Relaxed crystal structures

YAgW2O8 (C2/m), relaxed in r2SCAN:
{"group": "C2/m", "cell": {"a": 9.89, "b": 10.735, "c": 7.217, "beta": 127.23}, "sites": [["Ag", "4i", 0.184, 0, 0.5172], ["Y", "4g", 0, 0.1943, 0], ["W", "4h", 0, 0.3338, 0.5], ["W", "4i", 0.2929, 0, 0.0301], ["O", "4i", 0.0592, 0, 0.8666], ["O", "4i", 0.4782, 0, 0.6618], ["O", "8j", 0.0488, 0.2339, 0.3525], ["O", "8j", 0.1715, 0.3704, 0.0893], ["O", "8j", 0.2256, 0.3755, 0.7542]]}

KWSbO6 (Ima2), relaxed in r2SCAN:
{"group": "Ima2", "cell": {"a": 7.197, "b": 10.115, "c": 7.531}, "sites": [["K", "4b", 0.25, 0.1564, 0], ["W", "4b", 0.25, 0.7389, 0.1753], ["Sb", "4a", 0, 0, 0.3935], ["O", "4b", 0.25, 0.0779, 0.3866], ["O", "4b", 0.25, 0.6811, 0.397], ["O", "8c", 0.0644, 0.6289, 0.7054], ["O", "8c", 0.063, 0.6287, 0.0807]]}

NaYW2O8 (C2/m), relaxed in r2SCAN:
{"group": "C2/m", "cell": {"a": 9.913, "b": 10.657, "c": 7.216, "beta": 126.87}, "sites": [["Na", "4i", 0.1996, 0, 0.5038], ["Y", "4g", 0, 0.1952, 0], ["W", "4h", 0, 0.3335, 0.5], ["W", "4i", 0.2919, 0, 0.0323], ["O", "4i", 0.0609, 0, 0.8695], ["O", "4i", 0.4814, 0, 0.6637], ["O", "8j", 0.0481, 0.2329, 0.3516], ["O", "8j", 0.1741, 0.3708, 0.0911], ["O", "8j", 0.2259, 0.3751, 0.7485]]}
